Relaxed structures from a DFT study of SiCl4 adsorbed on chlorinated monoclinic HfO2(-111), with 2.3 terminal Cl and 6.9 bridging Cl per nm²

They can include metastable forms and reference structures, such as a clean host or a free molecule. Learned potentials proposed many of the starting structures, and made any amorphous part.

A slab (Cl28Hf36O60Si), relaxed in r2SCAN+rVV10 with the first 42 atoms held:
125
Lattice="11.8704 0 0 -4.9449 11.0328 0 0 0 32" pbc="T T F"
Cl 4.511 2.11 5
Cl -1.092 5.788 5.001
Cl 5.171 9.465 5
Cl -0.351 2.509 5.469
Cl 5.913 6.187 5.468
Cl 0.31 9.863 5.469
Cl 7.944 3.608 5.684
Cl 2.34 7.286 5.684
Cl -3.265 10.963 5.684
Cl 7.888 0.628 5.99
Cl 2.283 4.305 5.99
Cl -3.322 7.982 5.99
O 10.39 0.469 7.192
Hf 9.594 2.335 7.177
O 4.785 4.146 7.191
Hf 3.989 6.012 7.177
O -0.821 7.824 7.192
Hf -1.616 9.69 7.177
Hf 3.752 2.41 7.281
Hf -1.853 6.087 7.281
Hf 4.412 9.765 7.281
O 4.139 0.48 7.472
O -1.466 4.158 7.473
O 4.799 7.835 7.473
Hf 6.124 0.074 7.667
Hf 0.519 3.752 7.667
Hf 6.784 7.429 7.666
O 1.78 2.051 7.759
O 8.045 5.729 7.76
O 2.44 9.406 7.759
Hf 0.452 0.42 7.875
Hf 6.717 4.098 7.874
Hf 1.112 7.775 7.874
O 5.896 2.092 8.122
O 0.29 5.77 8.122
O 6.556 9.447 8.122
O -0.585 2.196 8.509
O 5.681 5.873 8.509
O 0.076 9.551 8.509
O 8.383 2.891 8.671
O 2.777 6.569 8.671
O -2.828 10.246 8.671
O 3.76 2.921 9.388
O -1.846 6.599 9.388
O 4.42 10.277 9.389
O 6.624 0.19 9.748
O 1.018 3.867 9.748
O 7.284 7.545 9.748
O 0.229 0.289 9.986
O 6.495 3.966 9.986
O 0.889 7.644 9.985
Hf 5.438 2.032 10.284
Hf -0.167 5.71 10.283
Hf 6.098 9.387 10.284
O 4.191 0.409 10.451
O -1.414 4.087 10.452
O 4.851 7.764 10.45
Hf -0.273 2.315 10.623
Hf 5.992 5.993 10.622
Hf 0.388 9.67 10.622
Hf 8.527 3.476 10.667
Hf 2.922 7.155 10.667
Hf -2.683 10.832 10.667
O 9.672 1.691 10.829
O 4.067 5.369 10.828
O -1.538 9.047 10.829
Hf 8.43 0.061 10.983
Hf 2.824 3.739 10.981
Hf -2.782 7.417 10.98
O 1.754 1.82 11.296
O 8.019 5.497 11.295
O 2.415 9.175 11.296
O 7.238 1.907 11.518
O 1.633 5.586 11.515
O -3.972 9.264 11.517
O 4.497 2.843 11.884
O -1.109 6.52 11.882
O 5.157 10.197 11.885
O -0.124 2.904 12.643
O 6.141 6.585 12.641
O 0.538 10.261 12.642
O 3.239 7.264 12.75
O 8.844 3.584 12.752
O -2.366 10.942 12.751
O 7.976 0 13.148
O 2.369 3.679 13.146
O -3.235 7.356 13.145
Hf 1.546 1.678 13.413
Hf 7.812 5.356 13.411
Hf 2.207 9.032 13.413
O 0.207 0.059 13.509
O 6.472 3.735 13.508
O 0.865 7.414 13.503
Hf 7.73 2.022 13.573
Hf 2.124 5.7 13.569
Hf -3.48 9.378 13.571
O 9.714 1.622 13.814
O 4.11 5.301 13.808
O -1.495 8.979 13.808
Hf 4.499 3.371 13.993
Hf -1.107 7.048 13.989
Hf 5.16 10.724 13.996
O 3.463 1.631 14.115
Hf -1.355 3.443 14.137
O -2.143 5.306 14.112
Hf 4.912 7.121 14.136
O 4.123 8.983 14.117
Hf -0.694 10.8 14.134
Cl 5.985 1.469 15.269
Cl 0.377 5.143 15.264
Cl 6.648 8.821 15.265
Cl 0.312 2.167 15.608
Cl 6.578 5.844 15.6
Cl 0.97 9.523 15.606
Cl 8.592 3.262 15.816
Cl 2.967 6.937 15.797
Cl -2.618 10.618 15.809
Cl 3.786 3.672 16.29
Cl -1.821 7.341 16.285
Cl 4.45 11.015 16.294
Cl 5.047 7.593 18.514
Cl -3.932 9.145 18.792
Cl 7.802 5.849 19.049
Si 6.843 7.58 19.453
Cl 6.556 7.745 21.446

A slab (Cl28Hf36O60Si), relaxed in r2SCAN+rVV10 with the first 42 atoms held:
125
Lattice="11.8704 0 0 -4.9449 11.0328 0 0 0 32" pbc="T T F"
Cl 4.511 2.11 5
Cl -1.092 5.788 5.001
Cl 5.171 9.465 5
Cl -0.351 2.509 5.469
Cl 5.913 6.187 5.468
Cl 0.31 9.863 5.469
Cl 7.944 3.608 5.684
Cl 2.34 7.286 5.684
Cl -3.265 10.963 5.684
Cl 7.888 0.628 5.99
Cl 2.283 4.305 5.99
Cl -3.322 7.982 5.99
O 10.39 0.469 7.192
Hf 9.594 2.335 7.177
O 4.785 4.146 7.191
Hf 3.989 6.012 7.177
O -0.821 7.824 7.192
Hf -1.616 9.69 7.177
Hf 3.752 2.41 7.281
Hf -1.853 6.087 7.281
Hf 4.412 9.765 7.281
O 4.139 0.48 7.472
O -1.466 4.158 7.473
O 4.799 7.835 7.473
Hf 6.124 0.074 7.667
Hf 0.519 3.752 7.667
Hf 6.784 7.429 7.666
O 1.78 2.051 7.759
O 8.045 5.729 7.76
O 2.44 9.406 7.759
Hf 0.452 0.42 7.875
Hf 6.717 4.098 7.874
Hf 1.112 7.775 7.874
O 5.896 2.092 8.122
O 0.29 5.77 8.122
O 6.556 9.447 8.122
O -0.585 2.196 8.509
O 5.681 5.873 8.509
O 0.076 9.551 8.509
O 8.383 2.891 8.671
O 2.777 6.569 8.671
O -2.828 10.246 8.671
O 3.76 2.922 9.389
O -1.844 6.598 9.388
O 4.421 10.277 9.389
O 6.625 0.19 9.747
O 1.02 3.868 9.748
O 7.285 7.545 9.747
O 0.231 0.29 9.986
O 6.496 3.967 9.985
O 0.891 7.645 9.986
Hf 5.44 2.033 10.284
Hf -0.165 5.71 10.283
Hf 6.099 9.388 10.284
O 4.194 0.41 10.45
O -1.412 4.087 10.452
O 4.853 7.765 10.45
Hf -0.271 2.316 10.623
Hf 5.994 5.993 10.622
Hf 0.39 9.671 10.622
Hf 8.529 3.477 10.667
Hf 2.924 7.155 10.666
Hf -2.681 10.834 10.666
O 9.674 1.692 10.829
O 4.069 5.37 10.828
O -1.536 9.048 10.827
Hf 8.431 0.062 10.983
Hf 2.826 3.74 10.982
Hf -2.779 7.418 10.98
O 1.756 1.821 11.296
O 8.022 5.497 11.296
O 2.418 9.175 11.295
O 7.24 1.908 11.518
O 1.635 5.586 11.515
O -3.97 9.265 11.516
O 4.499 2.845 11.883
O -1.107 6.521 11.882
O 5.159 10.199 11.884
O -0.122 2.903 12.644
O 6.144 6.584 12.641
O 0.541 10.261 12.64
O 3.243 7.264 12.749
O -2.363 10.942 12.749
O 8.847 3.585 12.752
O 7.978 0.001 13.148
O 2.371 3.679 13.147
O -3.232 7.356 13.144
Hf 1.55 1.677 13.413
Hf 7.815 5.356 13.412
Hf 2.21 9.032 13.411
O 0.209 0.059 13.51
O 6.475 3.736 13.508
O 0.868 7.414 13.502
Hf 7.733 2.023 13.572
Hf 2.127 5.701 13.57
Hf -3.476 9.378 13.57
O 9.717 1.622 13.817
O 4.113 5.301 13.808
O -1.49 8.979 13.806
Hf 4.503 3.37 13.993
Hf -1.104 7.048 13.989
Hf 5.163 10.724 13.998
O 3.469 1.63 14.112
Hf -1.352 3.443 14.139
O -2.14 5.307 14.114
Hf 4.915 7.12 14.136
O 4.126 8.984 14.117
Hf -0.689 10.8 14.134
Cl 5.989 1.468 15.268
Cl 0.378 5.147 15.265
Cl 6.65 8.817 15.259
Cl 0.319 2.169 15.608
Cl 6.582 5.844 15.603
Cl 0.973 9.521 15.604
Cl 8.593 3.263 15.816
Cl 2.969 6.937 15.796
Cl -2.618 10.619 15.804
Cl 3.787 3.67 16.289
Cl -1.824 7.349 16.284
Cl 4.468 11.009 16.3
Cl 5.004 7.414 18.559
Cl 7.637 9.39 18.707
Cl 7.982 6.135 19.176
Si 6.781 7.729 19.482
Cl 6.471 7.989 21.461

A slab (Cl28Hf36O60Si), relaxed in r2SCAN+rVV10 with the first 42 atoms held:
125
Lattice="11.8704 0 0 -4.9449 11.0328 0 0 0 32" pbc="T T F"
Cl 4.511 2.11 5
Cl -1.092 5.788 5.001
Cl 5.171 9.465 5
Cl -0.351 2.509 5.469
Cl 5.913 6.187 5.468
Cl 0.31 9.863 5.469
Cl 7.944 3.608 5.684
Cl 2.34 7.286 5.684
Cl -3.265 10.963 5.684
Cl 7.888 0.628 5.99
Cl 2.283 4.305 5.99
Cl -3.322 7.982 5.99
O 10.39 0.469 7.192
Hf 9.594 2.335 7.177
O 4.785 4.146 7.191
Hf 3.989 6.012 7.177
O -0.821 7.824 7.192
Hf -1.616 9.69 7.177
Hf 3.752 2.41 7.281
Hf -1.853 6.087 7.281
Hf 4.412 9.765 7.281
O 4.139 0.48 7.472
O -1.466 4.158 7.473
O 4.799 7.835 7.473
Hf 6.124 0.074 7.667
Hf 0.519 3.752 7.667
Hf 6.784 7.429 7.666
O 1.78 2.051 7.759
O 8.045 5.729 7.76
O 2.44 9.406 7.759
Hf 0.452 0.42 7.875
Hf 6.717 4.098 7.874
Hf 1.112 7.775 7.874
O 5.896 2.092 8.122
O 0.29 5.77 8.122
O 6.556 9.447 8.122
O -0.585 2.196 8.509
O 5.681 5.873 8.509
O 0.076 9.551 8.509
O 8.383 2.891 8.671
O 2.777 6.569 8.671
O -2.828 10.246 8.671
O 3.76 2.921 9.388
O -1.846 6.599 9.388
O 4.42 10.277 9.389
O 6.624 0.19 9.748
O 1.018 3.868 9.747
O 7.284 7.545 9.748
O 0.229 0.289 9.986
O 6.495 3.966 9.986
O 0.889 7.644 9.986
Hf 5.439 2.032 10.284
Hf -0.167 5.71 10.283
Hf 6.098 9.388 10.284
O 4.192 0.409 10.45
O -1.414 4.087 10.452
O 4.852 7.764 10.45
Hf -0.273 2.315 10.623
Hf 5.992 5.993 10.622
Hf 0.388 9.67 10.622
Hf 8.527 3.476 10.668
Hf 2.922 7.155 10.667
Hf -2.682 10.833 10.666
O 9.672 1.691 10.83
O 4.067 5.369 10.828
O -1.538 9.047 10.828
Hf 8.43 0.061 10.984
Hf 2.824 3.739 10.981
Hf -2.781 7.417 10.98
O 1.754 1.82 11.296
O 8.019 5.497 11.296
O 2.416 9.175 11.296
O 7.238 1.908 11.518
O 1.633 5.586 11.514
O -3.972 9.264 11.516
O 4.497 2.844 11.884
O -1.11 6.519 11.882
O 5.157 10.198 11.886
O -0.124 2.904 12.643
O 6.141 6.584 12.643
O 0.539 10.261 12.641
O 3.24 7.263 12.75
O -2.366 10.943 12.749
O 8.844 3.585 12.752
O 7.976 0 13.149
O 2.37 3.679 13.145
O -3.235 7.357 13.145
Hf 1.547 1.678 13.413
Hf 7.812 5.356 13.412
Hf 2.208 9.031 13.413
O 0.208 0.059 13.509
O 6.473 3.736 13.509
O 0.865 7.414 13.502
Hf 7.731 2.022 13.573
Hf 2.125 5.7 13.569
Hf -3.478 9.379 13.57
O 9.715 1.622 13.812
O 4.11 5.301 13.809
O -1.493 8.979 13.804
Hf 4.5 3.371 13.993
Hf -1.107 7.048 13.988
Hf 5.16 10.724 13.997
O 3.464 1.631 14.114
Hf -1.355 3.443 14.137
O -2.143 5.307 14.114
Hf 4.913 7.12 14.138
O 4.125 8.983 14.118
Hf -0.692 10.8 14.133
Cl 5.984 1.47 15.268
Cl 0.376 5.143 15.262
Cl 6.649 8.822 15.266
Cl 0.312 2.166 15.608
Cl 6.578 5.844 15.606
Cl 0.971 9.524 15.605
Cl 8.592 3.261 15.815
Cl 2.961 6.936 15.794
Cl -2.615 10.618 15.805
Cl 3.782 3.671 16.288
Cl -1.819 7.35 16.284
Cl 4.451 11.017 16.294
Cl 4.95 7.69 18.473
Cl -4.351 9.734 18.752
Cl 7.938 6.481 19.163
Si 6.684 8.034 19.46
Cl 6.3 8.24 21.433

A slab (Cl28Hf36O60Si), relaxed in r2SCAN+rVV10 with the first 42 atoms held:
125
Lattice="11.8704 0 0 -4.9449 11.0328 0 0 0 32" pbc="T T F"
Cl 4.511 2.11 5
Cl -1.092 5.788 5.001
Cl 5.171 9.465 5
Cl -0.351 2.509 5.469
Cl 5.913 6.187 5.468
Cl 0.31 9.863 5.469
Cl 7.944 3.608 5.684
Cl 2.34 7.286 5.684
Cl -3.265 10.963 5.684
Cl 7.888 0.628 5.99
Cl 2.283 4.305 5.99
Cl -3.322 7.982 5.99
O 10.39 0.469 7.192
Hf 9.594 2.335 7.177
O 4.785 4.146 7.191
Hf 3.989 6.012 7.177
O -0.821 7.824 7.192
Hf -1.616 9.69 7.177
Hf 3.752 2.41 7.281
Hf -1.853 6.087 7.281
Hf 4.412 9.765 7.281
O 4.139 0.48 7.472
O -1.466 4.158 7.473
O 4.799 7.835 7.473
Hf 6.124 0.074 7.667
Hf 0.519 3.752 7.667
Hf 6.784 7.429 7.666
O 1.78 2.051 7.759
O 8.045 5.729 7.76
O 2.44 9.406 7.759
Hf 0.452 0.42 7.875
Hf 6.717 4.098 7.874
Hf 1.112 7.775 7.874
O 5.896 2.092 8.122
O 0.29 5.77 8.122
O 6.556 9.447 8.122
O -0.585 2.196 8.509
O 5.681 5.873 8.509
O 0.076 9.551 8.509
O 8.383 2.891 8.671
O 2.777 6.569 8.671
O -2.828 10.246 8.671
O 3.759 2.921 9.389
O -1.846 6.598 9.388
O 4.42 10.276 9.388
O 6.624 0.19 9.748
O 1.019 3.868 9.748
O 7.284 7.545 9.747
O 0.229 0.289 9.986
O 6.494 3.966 9.986
O 0.89 7.645 9.986
Hf 5.438 2.032 10.283
Hf -0.167 5.71 10.283
Hf 6.099 9.387 10.283
O 4.192 0.409 10.452
O -1.413 4.087 10.452
O 4.851 7.764 10.451
Hf -0.273 2.315 10.622
Hf 5.992 5.992 10.622
Hf 0.387 9.671 10.624
Hf 8.528 3.476 10.667
Hf 2.922 7.155 10.668
Hf -2.683 10.832 10.668
O 9.672 1.691 10.828
O 4.066 5.369 10.828
O -1.538 9.047 10.828
Hf 8.429 0.061 10.981
Hf 2.823 3.74 10.982
Hf -2.782 7.418 10.98
O 1.755 1.819 11.295
O 8.02 5.497 11.295
O 2.414 9.175 11.297
O 7.237 1.907 11.516
O 1.633 5.586 11.519
O -3.972 9.264 11.516
O 4.495 2.843 11.884
O -1.107 6.524 11.881
O 5.157 10.198 11.883
O -0.123 2.903 12.642
O 6.144 6.583 12.641
O 0.537 10.261 12.645
O 8.842 3.582 12.749
O 3.239 7.264 12.752
O -2.364 10.941 12.752
O 7.975 0.001 13.146
O 2.369 3.678 13.145
O -3.234 7.355 13.141
Hf 1.548 1.677 13.412
Hf 7.812 5.354 13.411
Hf 2.207 9.034 13.414
O 0.209 0.058 13.508
O 6.472 3.736 13.505
O 0.869 7.414 13.509
Hf 7.73 2.022 13.57
Hf 2.127 5.7 13.575
Hf -3.476 9.376 13.573
O 9.715 1.621 13.809
O 4.112 5.301 13.804
O -1.491 8.977 13.808
Hf 4.499 3.369 13.989
Hf -1.106 7.045 13.985
Hf 5.163 10.724 13.989
O 3.464 1.628 14.118
Hf -1.353 3.441 14.136
O -2.138 5.302 14.099
Hf 4.912 7.122 14.135
O 4.123 8.986 14.116
Hf -0.693 10.798 14.142
Cl 5.986 1.473 15.268
Cl 0.375 5.154 15.271
Cl 6.646 8.816 15.263
Cl 0.32 2.173 15.606
Cl 6.572 5.839 15.605
Cl 0.969 9.523 15.613
Cl 8.592 3.262 15.811
Cl 2.985 6.942 15.811
Cl -2.623 10.608 15.811
Cl 3.755 3.682 16.276
Cl -1.876 7.327 16.266
Cl 4.471 11.024 16.289
Cl 4.447 1.102 18.514
Cl -0.518 8.894 19.116
Cl 2.336 10.551 19.075
Si 0.38 10.645 19.572
Cl 0.187 11.026 21.547
